Relaxed structures from a DFT study of Nb on Hf's site in a stack of monoclinic HfO2(001) between Ti3AlC(001) electrodes

They can include metastable forms and reference structures, such as a clean host or a free molecule. Learned potentials proposed many of the starting structures, and made any amorphous part.

A periodic cell (Al24C16Hf59NbO120Ti56, net moment 1 μB), relaxed in r2SCAN:
276
Lattice="11.465 0 0 0.1213 11.555 0 -0.1703 -0.0264 27.0617" pbc="T T T"
Al 5.177 0.07 0.02
Ti 5.535 3.153 -0.002
Ti 2.497 6.102 0.039
Al 8.289 8.87 0.007
Al 10.914 0.065 0.069
Al 8.196 3.122 0.22
Al 5.332 5.826 0.216
Al 2.436 8.849 0.167
Ti 0.981 1.621 1.841
Ti 6.766 10.252 1.829
Ti 3.804 1.606 1.858
Ti 0.999 4.467 1.865
Ti 9.624 7.343 1.92
C 8.101 0.139 2.016
C 2.357 0.152 1.986
Ti 6.647 1.559 2.013
C 11.002 3.03 2.029
Ti 3.811 4.438 2.031
Ti 0.967 7.317 2.038
Ti 6.8 7.408 1.986
C 5.322 8.799 1.993
C 11.065 8.802 2.011
Ti 9.61 10.222 1.984
Ti 3.932 10.274 2.011
Ti 9.568 1.571 2.054
C 5.267 3.033 2.088
Ti 9.631 4.518 2.098
C 2.429 5.917 2.103
C 8.172 5.921 2.068
Ti 3.891 7.347 2.131
Ti 1.022 10.269 2.069
Ti 6.713 4.492 2.236
Al 5.205 0.138 4.106
Ti 7.99 0.057 4.089
Al 10.966 0.154 4.079
Ti 2.42 0.26 4.095
Al 2.377 3.034 4.12
Al 8.124 3.019 4.144
Ti 11.09 3.095 4.114
Ti 10.977 8.728 4.12
Al 2.455 8.815 4.122
Al 8.183 8.808 4.109
Ti 5.411 8.903 4.104
Ti 5.13 2.933 4.172
Ti 2.334 5.827 4.175
Al 5.269 5.94 4.157
Al 11.025 5.921 4.166
Ti 8.234 6.019 4.177
Ti 9.544 1.561 6.079
Ti 6.65 4.494 6.114
Ti 1.013 10.272 6.085
C 2.343 0.148 6.208
C 8.073 0.147 6.169
Ti 6.552 1.486 6.231
Ti 0.974 1.645 6.226
C 10.976 3.041 6.192
Ti 3.871 7.384 6.163
C 5.31 8.823 6.192
C 11.033 8.817 6.238
Ti 9.582 10.219 6.162
Ti 3.956 10.338 6.249
C 5.237 3.023 6.284
Ti 3.755 4.434 6.287
Ti 9.588 4.506 6.292
C 2.415 5.942 6.277
C 8.129 5.924 6.284
Ti 0.957 7.348 6.304
Ti 6.782 7.423 6.268
Ti 3.752 1.615 6.444
Ti 0.959 4.493 6.404
Ti 9.591 7.365 6.425
Ti 6.762 10.25 6.369
Al 8.009 2.959 7.856
Al 10.909 0.104 8.042
Al 5.288 5.91 8.096
Al 2.459 8.944 8.058
Ti 2.177 0.082 8.338
Ti 8.184 0.199 8.28
Ti 10.789 2.79 8.305
Al 11.005 5.896 8.271
Ti 5.294 8.637 8.284
Al 5.195 0.093 8.374
Ti 5.116 3.269 8.379
Ti 8.027 5.611 8.411
Ti 2.538 6.24 8.387
Al 8.286 8.964 8.37
Ti 11.171 8.964 8.377
Al 2.242 3.123 8.459
O 3.566 3.318 9.905
O 2.238 0.944 10.119
O 7.916 0.915 10.144
O 9.889 2.77 10.063
O 10.658 5.703 10.068
O 5.781 8.218 10.127
Nb 0.311 1.254 10.333
O 11.29 8.663 10.323
O 5.19 11.444 10.299
O 7.685 4.734 10.385
O 2.562 6.689 10.396
Hf 6.53 6.403 10.883
Hf 4.039 1.576 11.006
Hf 1.865 8.543 10.96
Hf 8.932 11.007 11.055
Hf 7.926 2.811 11.186
Hf 11.068 4.006 11.156
Hf 3.293 4.976 11.272
Hf 10.278 7.261 11.378
Hf 5.552 9.754 11.396
O 5.888 2.483 11.476
O 10.507 0.263 11.594
O 8.257 7.167 11.611
O 3.618 9.329 11.663
O 1.386 4.633 11.805
O 5.202 5.362 12.066
O 7.522 10.021 12.195
O 9.693 3.135 12.446
O 0.673 7.5 12.38
O 3.609 3.205 12.536
O 3.131 0.718 12.552
O 8.261 0.914 12.648
O 5.984 7.814 12.632
O 1.408 9.945 12.578
O 10.524 5.542 12.673
O 0.601 1.83 12.902
O 9.836 8.625 12.949
O 7.453 3.864 13.039
O 2.994 6.08 13.126
O 5.288 10.65 13.237
Hf 5.499 3.491 13.428
Hf 10.206 1.242 13.491
Hf 7.844 8.159 13.497
Hf 3.184 10.43 13.525
Hf 0.996 5.78 13.606
Hf 2.308 2.157 13.909
Hf 4.665 6.848 13.938
Hf 0.123 9.116 13.919
Hf 7.039 11.482 13.938
Hf 9.179 4.507 13.981
O 5.907 1.68 14.238
O 8.306 6.364 14.303
O 3.693 8.589 14.329
O 10.687 10.961 14.294
O 1.446 3.995 14.403
O 5.549 5.127 14.825
O 10.106 2.822 14.949
O 7.906 9.759 14.867
O 3.179 0.46 15.019
O 1.006 7.423 14.962
O 8.563 0.753 15.214
O 4.006 3.068 15.162
O 10.908 5.367 15.23
O 6.351 7.715 15.211
O 1.751 9.987 15.213
O 1.188 1.829 15.719
O 10.453 8.788 15.719
O 8.128 4.212 15.754
O 3.651 6.526 15.82
O 6.03 11.192 15.819
Hf 4.862 1.381 16.125
Hf 7.215 6.027 16.141
Hf 9.576 10.627 16.117
Hf 0.33 3.673 16.156
Hf 2.674 8.308 16.165
Hf 4.052 4.677 16.539
Hf 1.724 0.062 16.586
Hf 8.626 2.382 16.55
Hf 10.964 7.013 16.577
Hf 6.401 9.347 16.558
O 6.601 2.138 16.901
O 4.395 9.085 16.926
O 2.057 4.407 16.953
O 8.95 6.674 16.985
O 11.292 11.289 16.963
O 10.501 2.67 17.529
O 5.94 4.997 17.513
O 8.296 9.617 17.525
O 3.622 0.362 17.573
O 1.389 7.289 17.558
O 8.9 0.529 17.798
O 4.324 2.816 17.776
O 11.252 5.144 17.835
O 6.683 7.456 17.816
O 2.131 9.75 17.858
O 1.337 1.098 18.405
O 8.234 3.461 18.374
O 10.582 8.078 18.389
O 6.027 10.304 18.439
O 3.692 5.66 18.451
Hf 6.229 3.127 18.724
Hf 10.79 0.804 18.754
Hf 1.682 5.418 18.781
Hf 8.571 7.752 18.786
Hf 4.024 10.052 18.794
Hf 3.078 1.791 19.185
Hf 9.953 4.15 19.176
Hf 5.411 6.444 19.191
Hf 0.843 8.729 19.211
Hf 7.759 11.061 19.177
O 6.693 1.314 19.538
O 2.072 3.556 19.537
O 4.405 8.205 19.553
O 11.425 10.561 19.637
O 9.118 6.006 19.7
O 10.828 2.468 20.079
O 3.953 0.114 20.165
O 6.334 4.755 20.173
O 1.728 7.056 20.158
O 8.641 9.383 20.17
O 9.315 0.381 20.385
O 4.751 2.718 20.351
O 7.078 7.334 20.423
O 0.196 5.002 20.471
O 2.517 9.619 20.552
O 8.845 3.829 20.971
O 11.197 8.39 21.03
O 6.707 10.788 21.022
O 2.004 1.452 21.089
O 4.418 6.152 21.073
Hf 5.587 0.989 21.334
Hf 1.057 3.278 21.351
Hf 7.964 5.632 21.443
Hf 3.452 7.92 21.436
Hf 10.336 10.257 21.407
Hf 9.28 2.023 21.726
Hf 4.901 4.301 21.793
Hf 0.274 6.617 21.831
Hf 7.151 8.976 21.827
Hf 2.508 11.199 21.92
O 2.855 3.915 22.139
O 7.322 1.63 22.236
O 5.134 8.73 22.211
O 0.549 10.876 22.396
O 9.763 5.934 22.544
O 11.16 2.295 22.558
O 2.143 6.857 22.686
O 4.273 0.026 22.784
O 9.102 9.207 22.787
O 5.073 2.434 22.892
O 6.712 4.623 22.852
O 9.594 0.212 22.958
O 7.452 7.181 22.97
O 0.6 4.715 23.126
O 2.878 9.338 23.296
O 8.881 3.129 23.593
O 11.345 7.742 23.633
O 4.458 5.301 23.671
O 6.816 10.056 23.686
O 1.963 0.694 23.888
Hf 2.524 4.872 23.935
Hf -0.04 0.812 23.973
Hf 6.986 2.548 24.086
Hf 9.325 7.359 24.075
Hf 4.831 9.807 24.098
Hf 10.382 4.229 24.243
Hf 3.787 1.589 24.31
Hf 6.125 6.212 24.421
Hf 8.669 10.666 24.389
Hf 1.634 8.148 24.483
O 5.293 7.994 24.88
O 7.611 0.805 24.96
O 2.64 3.194 25.03
O 11.156 2.547 25.087
O 8.097 6.068 25.081
O 2.218 6.39 25.178
O 5.344 2.409 25.303
O 10.603 11.201 25.326
O 9.064 8.857 25.445
O 4.314 11.466 25.399
Al 2.327 3.051 26.944
Al 10.789 5.829 26.91
Ti 5.076 8.52 26.911
Ti 7.823 0.397 26.985
Ti 10.794 3.02 26.957
Ti 7.865 5.72 26.998
Ti 10.922 8.763 26.96
Ti 2.421 11.481 26.956

A periodic cell (Al24C16Hf59NbO120Ti56, net moment 1.3 μB), relaxed in r2SCAN:
276
Lattice="11.465 0 0 0.1213 11.555 0 -0.1703 -0.0264 27.0617" pbc="T T T"
Al 5.257 0.083 0.017
Ti 5.607 3.161 0.008
Ti 2.596 6.111 0.046
Al 8.366 8.884 0.02
Al 10.998 0.083 0.073
Al 8.28 3.133 0.218
Al 5.422 5.835 0.228
Al 2.531 8.861 0.167
Ti 6.852 10.281 1.841
Ti 1.078 1.64 1.855
Ti 3.91 1.613 1.881
Ti 1.092 4.486 1.882
Ti 9.723 7.357 1.924
C 2.452 0.169 1.999
C 8.195 0.158 2.038
Ti 6.75 1.582 2.017
Ti 1.072 7.34 2.045
Ti 6.899 7.427 1.995
C 5.417 8.816 1.996
C 11.159 8.822 2.012
Ti 9.7 10.24 1.992
Ti 4.022 10.287 2.016
Ti 9.666 1.585 2.059
C 5.365 3.047 2.112
C 11.099 3.046 2.05
Ti 3.908 4.447 2.055
Ti 9.722 4.525 2.116
C 2.528 5.93 2.113
C 8.268 5.935 2.057
Ti 3.994 7.356 2.144
Ti 1.114 10.291 2.075
Ti 6.812 4.505 2.237
Ti 8.095 0.112 4.118
Al 5.32 0.172 4.146
Al 11.064 0.181 4.102
Ti 2.529 0.26 4.11
Al 2.503 3.04 4.144
Ti 11.208 3.103 4.144
Al 2.554 8.833 4.122
Al 8.285 8.842 4.109
Ti 11.081 8.753 4.119
Ti 5.504 8.933 4.107
Ti 5.29 2.951 4.21
Al 8.239 3.033 4.17
Ti 2.437 5.83 4.187
Al 5.384 5.945 4.181
Al 11.134 5.935 4.164
Ti 8.338 6.034 4.165
Ti 3.963 7.407 6.146
Ti 1.125 10.296 6.09
C 2.465 0.18 6.242
C 8.193 0.174 6.196
Ti 9.667 1.591 6.159
C 11.103 3.065 6.242
Ti 6.815 4.503 6.198
Ti 6.9 7.464 6.24
C 5.416 8.848 6.189
C 11.155 8.846 6.234
Ti 9.682 10.236 6.173
Ti 1.097 1.651 6.251
C 5.376 3.055 6.337
Ti 3.879 4.44 6.294
Ti 9.713 4.535 6.269
C 2.526 5.947 6.285
C 8.254 5.96 6.265
Ti 1.058 7.352 6.294
Ti 4.029 10.325 6.258
Ti 3.934 1.594 6.435
Ti 6.759 1.587 6.386
Ti 9.703 7.409 6.364
Ti 6.84 10.309 6.384
Ti 1.088 4.489 6.489
Al 5.38 5.97 8.037
Al 2.548 8.92 8.048
Al 11.003 0.105 8.108
Al 8.336 3.079 8.104
Al 11.055 5.937 8.247
Ti 8.27 0.187 8.312
Ti 5.389 8.654 8.273
Ti 2.215 0.013 8.389
Al 5.26 0.1 8.403
Ti 11.017 2.719 8.36
Al 2.523 2.98 8.377
Ti 5.315 3.373 8.431
Ti 8.143 5.833 8.386
Ti 2.641 6.235 8.391
Al 8.372 8.941 8.373
Ti 11.268 9.026 8.372
O 9.372 3.147 9.705
O 3.519 3.38 9.934
O 10.377 5.852 9.964
O 5.722 8.246 10.14
O 7.957 0.88 10.158
O 0.465 2.666 10.205
O 11.26 8.648 10.295
O 5.157 11.457 10.305
O 7.404 4.712 10.366
O 2.54 6.697 10.399
Nb 0.574 0.813 10.568
Hf 3.929 1.551 10.935
Hf 6.396 6.407 10.885
Hf 1.8 8.564 10.938
Hf 10.801 4.131 11.002
Hf 8.891 10.919 11.089
Hf 7.784 2.791 11.155
Hf 3.124 4.962 11.312
O 5.765 2.469 11.449
Hf 10.145 7.35 11.362
Hf 5.462 9.76 11.405
O 8.127 7.136 11.641
O 10.506 0.016 11.689
O 1.151 4.718 11.725
O 3.547 9.309 11.686
O 5.057 5.364 12.089
O 7.412 9.999 12.207
O 9.628 3.073 12.3
O 2.972 0.674 12.426
O 0.547 7.516 12.384
O 3.48 3.179 12.534
O 8.208 0.853 12.647
O 10.339 5.554 12.599
O 5.868 7.806 12.646
O 1.319 9.96 12.551
O 0.537 1.658 12.92
O 9.716 8.695 12.917
O 7.364 3.813 13.026
O 2.849 6.03 13.162
O 5.188 10.663 13.246
Hf 5.384 3.472 13.411
Hf 10.116 1.182 13.489
Hf 7.727 8.134 13.501
Hf 3.102 10.411 13.517
Hf 0.836 5.765 13.568
Hf 2.212 2.129 13.887
Hf 9.074 4.474 13.931
Hf 4.555 6.811 13.927
Hf 0.038 9.106 13.911
Hf 6.957 11.46 13.94
O 5.831 1.67 14.223
O 1.305 3.949 14.33
O 8.225 6.338 14.297
O 3.593 8.564 14.312
O 10.624 10.947 14.343
O 5.467 5.101 14.814
O 10.019 2.803 14.884
O 7.817 9.741 14.875
O 3.105 0.456 14.969
O 0.915 7.408 14.951
O 3.925 3.056 15.146
O 8.488 0.73 15.214
O 10.814 5.356 15.188
O 6.268 7.691 15.206
O 1.673 9.974 15.199
O 1.123 1.823 15.724
O 8.059 4.193 15.728
O 10.36 8.762 15.696
O 3.588 6.517 15.822
O 5.953 11.182 15.817
Hf 4.793 1.374 16.112
Hf 0.256 3.662 16.125
Hf 7.151 6.011 16.132
Hf 9.505 10.609 16.127
Hf 2.599 8.292 16.156
Hf 8.554 2.369 16.532
Hf 3.988 4.663 16.529
Hf 1.653 0.05 16.574
Hf 10.893 6.996 16.562
Hf 6.33 9.331 16.555
O 6.533 2.125 16.89
O 1.984 4.406 16.912
O 4.324 9.073 16.914
O 8.882 6.655 16.979
O 11.231 11.261 16.971
O 3.554 0.35 17.548
O 10.434 2.655 17.492
O 5.878 4.982 17.504
O 1.322 7.274 17.546
O 8.228 9.599 17.527
O 8.839 0.515 17.794
O 4.262 2.805 17.765
O 11.186 5.13 17.81
O 6.621 7.445 17.811
O 2.069 9.737 17.849
O 1.28 1.083 18.397
O 8.176 3.45 18.358
O 3.631 5.645 18.44
O 10.522 8.073 18.372
O 5.965 10.296 18.432
Hf 10.732 0.793 18.747
Hf 6.17 3.117 18.719
Hf 1.621 5.409 18.763
Hf 8.511 7.744 18.781
Hf 3.963 10.041 18.787
Hf 3.021 1.779 19.175
Hf 9.894 4.14 19.16
Hf 5.354 6.429 19.184
Hf 0.784 8.717 19.204
Hf 7.702 11.047 19.176
O 6.645 1.306 19.532
O 2.021 3.547 19.518
O 4.358 8.196 19.546
O 11.381 10.555 19.634
O 9.071 5.996 19.687
O 10.779 2.464 20.057
O 1.681 7.046 20.145
O 3.911 0.108 20.154
O 6.289 4.746 20.165
O 8.594 9.374 20.166
O 4.703 2.712 20.346
O 9.27 0.372 20.381
O 7.032 7.325 20.419
O 0.153 4.994 20.458
O 2.477 9.613 20.552
O 8.801 3.821 20.961
O 11.154 8.383 21.022
O 6.658 10.779 21.016
O 1.967 1.448 21.077
O 4.374 6.145 21.064
Hf 5.548 0.985 21.331
Hf 1.021 3.276 21.342
Hf 7.932 5.629 21.44
Hf 3.418 7.917 21.436
Hf 10.307 10.257 21.407
Hf 9.251 2.018 21.72
Hf 4.868 4.299 21.791
Hf 0.244 6.611 21.823
Hf 7.115 8.971 21.827
Hf 2.48 11.199 21.923
O 2.819 3.914 22.133
O 7.293 1.616 22.232
O 5.1 8.719 22.217
O 0.523 10.872 22.399
O 11.137 2.278 22.535
O 9.736 5.937 22.527
O 2.114 6.847 22.68
O 4.247 0.021 22.786
O 6.688 4.617 22.845
O 9.071 9.206 22.777
O 5.048 2.433 22.892
O 9.572 0.209 22.956
O 7.43 7.179 22.97
O 0.561 4.714 23.132
O 2.852 9.333 23.306
O 8.867 3.125 23.586
O 11.328 7.74 23.62
O 4.44 5.305 23.668
O 6.789 10.068 23.68
O 1.948 0.712 23.878
Hf 2.496 4.875 23.93
Hf -0.058 0.826 23.974
Hf 6.976 2.539 24.079
Hf 9.313 7.372 24.059
Hf 4.806 9.798 24.111
Hf 3.778 1.595 24.318
Hf 10.339 4.256 24.266
Hf 6.125 6.192 24.429
Hf 8.645 10.667 24.382
Hf 1.615 8.141 24.495
O 5.323 7.988 24.881
O 7.613 0.811 24.97
O 2.655 3.209 25.04
O 8.136 6.016 25.043
O 11.154 2.576 25.075
O 2.241 6.394 25.184
O 5.349 2.415 25.31
O 10.574 11.241 25.34
O 9.061 8.864 25.428
O 4.312 11.479 25.417
Al 10.875 5.846 26.929
Ti 5.164 8.528 26.914
Ti 7.909 0.401 26.994
Ti 10.875 3.041 26.968
Al 2.407 3.066 26.965
Ti 7.96 5.73 26.989
Ti 11.01 8.782 26.967
Ti 2.507 11.497 26.964
